Relaxed structures from a DFT study of Si on Rh's site at the 1/2⟨110⟩ 60° dislocation in Rh (Fm-3m)

They can include metastable forms and reference structures, such as a clean host or a free molecule. Learned potentials proposed many of the starting structures, and made any amorphous part.

The defect in the dipole's cell (Rh629Si), relaxed in PBEsol with the first 420 atoms held:
630
Lattice="40.6923 0 -0.6684 1.2043 26.2167 0.6924 0 0 8.0214" pbc="T T T"
Rh 39.639 9.877 -0.299
Rh 25.884 3.016 -0.175
Rh 21.156 3.115 -0.21
Rh 22.783 5.244 -0.15
Rh 38.204 7.618 -0.202
Rh 35.098 9.699 -0.171
Rh 36.579 11.949 -0.233
Rh 33.828 0.95 -0.06
Rh 30.61 3.037 -0.112
Rh 35.337 3.162 -0.056
Rh 27.461 5.187 -0.125
Rh 32.133 5.243 -0.098
Rh 36.815 5.379 -0.078
Rh 24.398 7.395 -0.107
Rh 29.011 7.377 -0.102
Rh 19.806 7.525 -0.113
Rh 33.62 7.463 -0.122
Rh 38.6 1.124 0.007
Rh 40.088 3.338 0.003
Rh 2.021 7.829 0.24
Rh 0.868 5.543 0.703
Rh 36.815 22.917 0.705
Rh 38.303 25.131 0.701
Rh 2.701 1.299 0.774
Rh 40.088 20.876 0.786
Rh 41.566 23.092 0.764
Rh 7.524 1.367 0.937
Rh 4.237 3.482 0.891
Rh 40.325 14.306 0.942
Rh 38.699 18.637 0.91
Rh 17.13 1.117 1.041
Rh 12.33 1.321 1.006
Rh 9.119 3.534 1.036
Rh 40.47 7.722 1.049
Rh 38.845 12.043 1.031
Rh 37.264 16.377 1.008
Rh 23.523 3.05 1.142
Rh 18.78 3.206 1.115
Rh 13.991 3.427 1.091
Rh 5.761 5.64 1.101
Rh 37.373 9.78 1.11
Rh 35.793 14.118 1.095
Rh 31.446 0.884 1.229
Rh 28.246 3.013 1.191
Rh 25.124 5.201 1.198
Rh 29.797 5.202 1.227
Rh 20.435 5.313 1.179
Rh 34.471 5.305 1.249
Rh 15.682 5.508 1.171
Rh 10.679 5.668 1.161
Rh 22.096 7.448 1.227
Rh 26.704 7.371 1.234
Rh 31.317 7.41 1.23
Rh 35.918 7.533 1.186
Rh 17.535 7.624 1.223
Rh 13.092 7.872 1.235
Rh 32.817 9.634 1.207
Rh 34.31 11.87 1.167
Rh 36.211 1.033 1.312
Rh 32.972 3.09 1.255
Rh 37.709 3.246 1.306
Rh 39.172 5.462 1.281
Rh 8.712 7.89 1.279
Rh 14.644 9.988 1.295
Rh 10.167 10.113 1.344
Rh 16.198 12.118 1.341
Rh 4.257 7.856 1.431
Rh 5.706 10.07 1.444
Rh 7.198 12.293 1.428
Rh 11.697 12.292 1.371
Rh 13.247 14.443 1.402
Rh 8.709 14.504 1.432
Rh 2.382 25.305 1.436
Rh 2.685 12.212 1.54
Rh 4.172 14.444 1.496
Rh 1.112 16.556 1.548
Rh 5.676 16.668 1.478
Rh 10.244 16.691 1.451
Rh 2.59 18.792 1.498
Rh 7.199 18.879 1.478
Rh 11.812 18.861 1.483
Rh 4.077 21.012 1.474
Rh 13.427 21.012 1.526
Rh 8.749 21.069 1.501
Rh 5.6 23.218 1.488
Rh 7.151 25.407 1.544
Rh 1.209 9.975 1.613
Rh 15.054 23.141 1.586
Rh 10.326 23.24 1.551
Rh 11.919 25.398 1.622
Rh 16.687 25.248 1.658
Rh 35.906 25.035 1.999
Rh 0.304 1.219 2.051
Rh 1.797 3.434 2.077
Rh 37.731 20.793 2.1
Rh 39.194 23.009 2.075
Rh 40.692 25.222 2.07
Rh 5.11 1.342 2.204
Rh 40.986 18.722 2.196
Rh 9.931 1.367 2.315
Rh 6.673 3.512 2.323
Rh 3.327 5.594 2.303
Rh 41.111 12.137 2.288
Rh 39.531 16.474 2.272
Rh 36.434 18.532 2.334
Rh 14.732 1.227 2.363
Rh 16.392 3.313 2.441
Rh 11.568 3.517 2.406
Rh 39.639 9.877 2.374
Rh 36.579 11.949 2.441
Rh 38.059 14.212 2.351
Rh 25.884 3.016 2.499
Rh 21.156 3.115 2.464
Rh 22.783 5.244 2.524
Rh 27.461 5.187 2.549
Rh 18.073 5.403 2.511
Rh 13.223 5.612 2.504
Rh 8.193 5.663 2.482
Rh 38.204 7.618 2.472
Rh 35.098 9.699 2.502
Rh 33.828 0.95 2.613
Rh 30.61 3.037 2.562
Rh 35.337 3.162 2.617
Rh 32.133 5.243 2.576
Rh 36.815 5.379 2.596
Rh 24.398 7.395 2.567
Rh 29.011 7.377 2.572
Rh 19.806 7.525 2.561
Rh 33.62 7.463 2.552
Rh 15.296 7.746 2.563
Rh 10.905 7.923 2.589
Rh 16.886 9.868 2.619
Rh 38.6 1.124 2.681
Rh 40.088 3.338 2.677
Rh 6.492 7.859 2.666
Rh 7.936 10.096 2.723
Rh 12.404 10.082 2.652
Rh 13.949 12.223 2.691
Rh 9.446 12.31 2.731
Rh 4.946 12.263 2.812
Rh 6.442 14.485 2.795
Rh 10.978 14.492 2.751
Rh 3.393 16.621 2.843
Rh 7.96 16.694 2.798
Rh 12.528 16.655 2.783
Rh 4.893 18.845 2.82
Rh 14.114 18.809 2.823
Rh 9.506 18.885 2.816
Rh 1.739 20.95 2.801
Rh 6.413 21.054 2.822
Rh 3.238 23.165 2.794
Rh 4.764 25.371 2.82
Rh 2.021 7.829 2.913
Rh 3.464 10.04 2.855
Rh 1.901 14.385 2.884
Rh 11.086 21.055 2.852
Rh 7.963 23.243 2.859
Rh 12.687 23.206 2.908
Rh 9.538 25.418 2.928
Rh 14.3 25.339 2.979
Rh 2.701 1.299 3.447
Rh 0.868 5.543 3.376
Rh 36.815 22.917 3.379
Rh 41.566 23.092 3.438
Rh 38.303 25.131 3.375
Rh 40.088 20.876 3.459
Rh 7.524 1.367 3.611
Rh 4.237 3.482 3.565
Rh 40.325 14.306 3.616
Rh 38.699 18.637 3.584
Rh 17.13 1.117 3.714
Rh 12.33 1.321 3.679
Rh 9.119 3.534 3.71
Rh 40.47 7.722 3.722
Rh 38.845 12.043 3.705
Rh 37.264 16.377 3.682
Rh 23.523 3.05 3.816
Rh 18.78 3.206 3.788
Rh 13.991 3.427 3.765
Rh 15.682 5.508 3.845
Rh 5.761 5.64 3.775
Rh 10.679 5.668 3.835
Rh 37.373 9.78 3.784
Rh 34.31 11.87 3.84
Rh 35.793 14.118 3.769
Rh 31.446 0.884 3.903
Rh 28.247 3.013 3.864
Rh 32.972 3.09 3.929
Rh 25.124 5.201 3.871
Rh 29.797 5.202 3.901
Rh 20.435 5.313 3.852
Rh 34.471 5.305 3.923
Rh 22.096 7.448 3.901
Rh 26.704 7.371 3.908
Rh 31.317 7.41 3.904
Rh 35.918 7.533 3.86
Rh 17.535 7.624 3.897
Rh 13.092 7.872 3.909
Rh 32.817 9.634 3.881
Rh 36.211 1.033 3.985
Rh 37.709 3.246 3.98
Rh 39.172 5.462 3.955
Rh 8.712 7.89 3.953
Rh 14.644 9.988 3.969
Rh 10.167 10.113 4.018
Rh 16.198 12.118 4.015
Rh 11.697 12.292 4.044
Rh 4.257 7.856 4.105
Rh 5.706 10.07 4.117
Rh 7.198 12.293 4.102
Rh 13.247 14.443 4.076
Rh 8.709 14.504 4.106
Rh 10.244 16.691 4.125
Rh 4.077 21.012 4.148
Rh 2.382 25.305 4.11
Rh 2.685 12.212 4.213
Rh 4.172 14.444 4.17
Rh 1.112 16.556 4.222
Rh 5.676 16.668 4.152
Rh 2.59 18.792 4.172
Rh 7.199 18.879 4.152
Rh 11.812 18.861 4.156
Rh 13.427 21.012 4.2
Rh 8.749 21.069 4.175
Rh 5.6 23.218 4.161
Rh 10.326 23.24 4.225
Rh 7.151 25.407 4.217
Rh 1.209 9.975 4.286
Rh 15.054 23.141 4.26
Rh 16.687 25.248 4.332
Rh 11.919 25.398 4.295
Rh 0.304 1.219 4.725
Rh 39.194 23.009 4.749
Rh 35.906 25.035 4.672
Rh 40.692 25.222 4.744
Rh 1.797 3.434 4.751
Rh 37.731 20.793 4.774
Rh 5.11 1.342 4.877
Rh 39.531 16.474 4.946
Rh 40.986 18.722 4.87
Rh 14.732 1.227 5.036
Rh 9.931 1.367 4.989
Rh 6.672 3.512 4.996
Rh 3.327 5.594 4.977
Rh 39.639 9.877 5.048
Rh 41.111 12.137 4.962
Rh 38.059 14.212 5.025
Rh 36.434 18.532 5.008
Rh 21.156 3.115 5.138
Rh 16.392 3.313 5.115
Rh 11.568 3.517 5.079
Rh 38.204 7.618 5.146
Rh 36.579 11.949 5.114
Rh 25.884 3.016 5.173
Rh 30.61 3.037 5.236
Rh 22.783 5.244 5.198
Rh 27.461 5.187 5.223
Rh 32.133 5.243 5.25
Rh 18.073 5.403 5.184
Rh 13.223 5.612 5.177
Rh 8.193 5.663 5.156
Rh 24.398 7.395 5.241
Rh 29.011 7.377 5.246
Rh 19.806 7.525 5.234
Rh 33.62 7.463 5.226
Rh 15.296 7.746 5.237
Rh 35.098 9.699 5.176
Rh 33.828 0.95 5.287
Rh 35.337 3.162 5.291
Rh 40.088 3.338 5.35
Rh 36.815 5.379 5.27
Rh 6.492 7.859 5.34
Rh 10.905 7.923 5.263
Rh 16.886 9.868 5.293
Rh 12.404 10.082 5.325
Rh 38.6 1.124 5.354
Rh 7.936 10.096 5.397
Rh 13.949 12.223 5.365
Rh 9.446 12.31 5.404
Rh 10.978 14.492 5.425
Rh 3.464 10.04 5.529
Rh 4.946 12.263 5.486
Rh 6.442 14.485 5.469
Rh 3.393 16.621 5.517
Rh 7.96 16.694 5.472
Rh 12.528 16.655 5.456
Rh 4.893 18.845 5.494
Rh 14.114 18.809 5.497
Rh 9.506 18.885 5.49
Rh 1.739 20.95 5.475
Rh 6.413 21.054 5.496
Rh 11.086 21.055 5.526
Rh 3.238 23.165 5.468
Rh 7.963 23.243 5.533
Rh 4.764 25.371 5.494
Rh 2.021 7.829 5.587
Rh 1.901 14.385 5.557
Rh 12.687 23.206 5.582
Rh 9.538 25.418 5.602
Rh 14.3 25.339 5.653
Rh 0.868 5.543 6.05
Rh 38.303 25.131 6.049
Rh 2.701 1.299 6.121
Rh 40.088 20.876 6.133
Rh 36.815 22.917 6.052
Rh 41.566 23.092 6.112
Rh 4.237 3.482 6.239
Rh 7.524 1.367 6.284
Rh 40.325 14.306 6.29
Rh 38.699 18.637 6.258
Rh 17.13 1.117 6.388
Rh 12.33 1.321 6.353
Rh 13.991 3.427 6.438
Rh 9.119 3.534 6.383
Rh 5.761 5.64 6.449
Rh 40.47 7.722 6.396
Rh 38.845 12.043 6.378
Rh 35.793 14.118 6.442
Rh 37.264 16.377 6.356
Rh 23.523 3.05 6.489
Rh 28.247 3.013 6.538
Rh 18.78 3.206 6.462
Rh 25.124 5.201 6.545
Rh 20.435 5.313 6.526
Rh 15.682 5.508 6.518
Rh 10.679 5.668 6.509
Rh 35.918 7.533 6.533
Rh 37.373 9.78 6.457
Rh 34.31 11.87 6.514
Rh 31.446 0.884 6.576
Rh 32.972 3.09 6.603
Rh 29.797 5.202 6.575
Rh 34.471 5.305 6.596
Rh 39.172 5.462 6.629
Rh 22.096 7.448 6.574
Rh 26.704 7.371 6.581
Rh 31.317 7.41 6.577
Rh 17.535 7.624 6.571
Rh 8.712 7.89 6.627
Rh 13.092 7.872 6.583
Rh 32.817 9.634 6.554
Rh 14.644 9.988 6.643
Rh 36.211 1.033 6.659
Rh 37.709 3.246 6.654
Rh 10.167 10.113 6.691
Rh 16.198 12.118 6.689
Rh 11.697 12.292 6.718
Rh 4.257 7.856 6.778
Rh 5.706 10.071 6.791
Rh 7.198 12.293 6.775
Rh 4.172 14.444 6.843
Rh 13.247 14.443 6.75
Rh 8.709 14.504 6.78
Rh 5.676 16.668 6.826
Rh 10.244 16.691 6.799
Rh 2.59 18.792 6.846
Rh 7.199 18.879 6.826
Rh 11.812 18.861 6.83
Rh 4.077 21.012 6.821
Rh 8.749 21.069 6.848
Rh 5.6 23.218 6.835
Rh 2.382 25.305 6.784
Rh 2.685 12.212 6.887
Rh 1.112 16.556 6.895
Rh 13.427 21.012 6.874
Rh 15.054 23.141 6.934
Rh 10.326 23.24 6.898
Rh 7.151 25.407 6.891
Rh 1.209 9.975 6.96
Rh 16.687 25.248 7.006
Rh 11.919 25.398 6.969
Rh 35.906 25.035 7.346
Rh 0.304 1.219 7.398
Rh 1.797 3.434 7.424
Rh 37.731 20.793 7.447
Rh 39.194 23.009 7.422
Rh 40.692 25.222 7.417
Rh 40.986 18.722 7.544
Rh 5.11 1.342 7.551
Rh 41.111 12.137 7.635
Rh 39.531 16.474 7.62
Rh 14.732 1.227 7.71
Rh 9.931 1.367 7.662
Rh 6.672 3.512 7.67
Rh 3.327 5.594 7.651
Rh 38.059 14.212 7.698
Rh 36.434 18.532 7.681
Rh 16.392 3.313 7.788
Rh 11.568 3.517 7.753
Rh 8.193 5.663 7.829
Rh 18.073 5.403 7.858
Rh 13.223 5.612 7.851
Rh 15.296 7.746 7.911
Rh 10.905 7.924 7.936
Rh 6.492 7.859 8.014
Rh 16.886 9.868 7.967
Rh 12.404 10.082 7.999
Rh 13.949 12.223 8.038
Rh 7.936 10.096 8.07
Rh 9.446 12.31 8.078
Rh 6.442 14.485 8.143
Rh 10.978 14.492 8.1
Rh 7.96 16.694 8.146
Rh 12.528 16.655 8.131
Rh 1.739 20.95 8.149
Rh 3.238 23.165 8.142
Rh 3.464 10.04 8.202
Rh 4.946 12.263 8.16
Rh 1.901 14.385 8.232
Rh 3.393 16.621 8.191
Rh 4.893 18.845 8.168
Rh 14.114 18.809 8.171
Rh 9.506 18.885 8.164
Rh 6.413 21.054 8.171
Rh 11.086 21.055 8.2
Rh 7.963 23.243 8.207
Rh 4.764 25.371 8.168
Rh 12.687 23.206 8.256
Rh 14.3 25.339 8.327
Rh 9.538 25.418 8.276
Rh 19.523 1.011 -0.282
Rh 29.056 0.846 -0.168
Rh 24.29 0.855 -0.245
Rh 33.526 14.043 -0.164
Rh 25.966 9.563 -0.077
Rh 30.534 9.588 -0.103
Rh 21.405 9.667 -0.067
Rh 27.504 11.745 -0.061
Rh 32.039 11.812 -0.121
Rh 29.012 13.965 -0.055
Rh 22.964 11.81 -0.026
Rh 24.517 13.964 0.003
Rh 26.033 16.161 0.014
Rh 23.213 18.398 0.119
Rh 27.438 18.392 0.072
Rh 25.522 20.537 0.217
Rh 30.45 20.617 0.277
Rh 27.081 22.711 0.336
Rh 22.216 22.834 0.286
Rh 23.879 24.929 0.374
Rh 28.682 24.885 0.439
Rh 31.972 22.775 0.488
Rh 33.509 24.956 0.603
Rh 35.34 20.711 0.675
Rh 26.67 0.835 1.122
Rh 21.913 0.912 1.074
Rh 34.182 18.428 1.141
Rh 31.265 13.994 1.235
Rh 32.744 16.215 1.192
Rh 23.683 9.599 1.266
Rh 28.251 9.562 1.252
Rh 19.139 9.758 1.275
Rh 25.232 11.757 1.295
Rh 29.769 11.773 1.253
Rh 20.7 11.898 1.321
Rh 26.769 13.933 1.313
Rh 28.268 16.168 1.317
Rh 22.264 14.035 1.356
Rh 17.768 14.258 1.383
Rh 23.811 16.167 1.402
Rh 19.335 16.393 1.428
Rh 14.81 16.591 1.443
Rh 29.713 18.398 1.373
Rh 25.315 18.298 1.505
Rh 20.94 18.519 1.48
Rh 16.42 18.733 1.49
Rh 18.132 20.854 1.541
Rh 22.952 20.647 1.555
Rh 28.009 20.591 1.577
Rh 24.636 22.724 1.649
Rh 19.813 22.947 1.609
Rh 29.531 22.742 1.73
Rh 26.277 24.882 1.737
Rh 21.474 25.034 1.688
Rh 32.875 20.66 1.751
Rh 31.097 24.911 1.848
Rh 34.409 22.82 1.974
Rh 24.29 0.855 2.43
Rh 19.522 1.011 2.392
Rh 35 16.28 2.437
Rh 29.057 0.847 2.506
Rh 33.526 14.043 2.509
Rh 25.966 9.561 2.597
Rh 30.535 9.588 2.571
Rh 21.405 9.667 2.607
Rh 22.963 11.811 2.646
Rh 27.501 11.755 2.615
Rh 32.039 11.812 2.553
Rh 29.014 13.968 2.618
Rh 30.501 16.186 2.602
Rh 31.935 18.4 2.622
Rh 18.446 12.004 2.667
Rh 24.516 13.953 2.677
Rh 20.017 14.144 2.709
Rh 15.513 14.362 2.73
Rh 26.059 16.107 2.699
Rh 21.573 16.278 2.756
Rh 17.08 16.503 2.775
Rh 23.128 18.391 2.815
Rh 27.511 18.355 2.765
Rh 18.706 18.636 2.827
Rh 25.514 20.571 2.906
Rh 20.52 20.754 2.88
Rh 15.772 20.943 2.872
Rh 17.428 23.051 2.936
Rh 30.436 20.614 2.951
Rh 27.08 22.711 3.017
Rh 22.212 22.836 2.959
Rh 23.882 24.923 3.047
Rh 19.078 25.142 3.009
Rh 28.681 24.885 3.114
Rh 31.968 22.77 3.162
Rh 35.343 20.711 3.349
Rh 33.507 24.954 3.277
Rh 21.912 0.915 3.746
Rh 26.669 0.835 3.795
Rh 34.183 18.428 3.809
Rh 23.682 9.598 3.94
Rh 28.25 9.564 3.923
Rh 19.138 9.758 3.949
Rh 29.769 11.773 3.926
Rh 31.265 13.993 3.91
Rh 32.744 16.216 3.866
Rh 25.233 11.755 3.971
Rh 20.7 11.897 3.992
Rh 26.769 13.929 3.988
Rh 22.263 14.035 4.034
Rh 28.274 16.162 4
Rh 17.768 14.259 4.058
Rh 23.812 16.163 4.066
Rh 19.335 16.394 4.107
Rh 14.81 16.591 4.116
Rh 25.328 18.27 4.069
Rh 29.71 18.398 4.066
Rh 20.948 18.523 4.171
Rh 16.419 18.732 4.161
Rh 22.934 20.647 4.213
Rh 28.002 20.584 4.244
Rh 18.135 20.854 4.213
Rh 24.635 22.719 4.327
Rh 19.814 22.948 4.283
Rh 32.883 20.662 4.425
Rh 29.523 22.737 4.403
Rh 26.275 24.878 4.412
Rh 21.476 25.034 4.36
Rh 31.094 24.909 4.521
Rh 34.413 22.821 4.648
Rh 24.29 0.854 5.103
Rh 19.523 1.01 5.066
Rh 35 16.281 5.11
Rh 29.053 0.844 5.179
Rh 30.534 9.588 5.244
Rh 32.039 11.812 5.227
Rh 33.526 14.043 5.183
Rh 25.966 9.563 5.272
Rh 21.404 9.667 5.281
Rh 27.503 11.746 5.292
Rh 22.964 11.81 5.318
Rh 18.448 12.008 5.341
Rh 29.013 13.963 5.294
Rh 30.501 16.187 5.278
Rh 31.947 18.4 5.297
Rh 24.516 13.958 5.352
Rh 20.017 14.148 5.382
Rh 15.513 14.362 5.404
Rh 26.043 16.141 5.379
Rh 21.587 16.287 5.432
Rh 17.08 16.503 5.45
Rh 23.245 18.418 5.518
Rh 27.422 18.394 5.493
Rh 18.694 18.637 5.504
Rh 15.774 20.942 5.545
Rh 25.453 20.475 5.592
Rh 30.446 20.614 5.623
Rh 20.513 20.753 5.555
Rh 22.217 22.838 5.631
Rh 17.428 23.051 5.609
Rh 27.056 22.694 5.69
Rh 23.88 24.928 5.722
Rh 19.079 25.142 5.683
Rh 31.972 22.773 5.834
Rh 28.676 24.879 5.788
Rh 35.343 20.711 6.023
Rh 33.508 24.955 5.95
Rh 21.912 0.915 6.42
Rh 26.668 0.835 6.469
Rh 32.745 16.215 6.54
Rh 34.186 18.427 6.485
Rh 23.682 9.6 6.614
Rh 28.252 9.558 6.598
Rh 19.14 9.761 6.623
Rh 25.232 11.764 6.645
Rh 29.77 11.77 6.601
Rh 31.265 13.993 6.584
Rh 20.703 11.904 6.667
Rh 26.766 13.942 6.664
Rh 22.261 14.028 6.705
Rh 17.769 14.26 6.731
Rh 23.818 16.159 6.741
Rh 28.268 16.161 6.667
Rh 29.695 18.401 6.73
Rh 19.343 16.399 6.777
Rh 14.809 16.591 6.79
Si 25.317 18.319 6.831
Rh 20.967 18.525 6.832
Rh 16.413 18.732 6.836
Rh 28.036 20.609 6.924
Rh 22.925 20.656 6.903
Rh 18.133 20.855 6.888
Rh 24.64 22.714 6.998
Rh 19.814 22.948 6.957
Rh 21.476 25.033 7.036
Rh 32.885 20.662 7.099
Rh 29.541 22.746 7.079
Rh 26.273 24.879 7.084
Rh 31.1 24.914 7.196
Rh 34.414 22.821 7.322
Rh 35.001 16.281 7.785
Rh 18.448 12.007 8.014
Rh 30.499 16.189 7.95
Rh 31.947 18.399 7.96
Rh 20.018 14.148 8.057
Rh 15.513 14.362 8.078
Rh 21.584 16.282 8.101
Rh 17.081 16.502 8.121
Rh 18.695 18.636 8.169
Rh 20.515 20.752 8.229
Rh 15.773 20.942 8.219
Rh 17.428 23.051 8.284
Rh 19.079 25.142 8.357
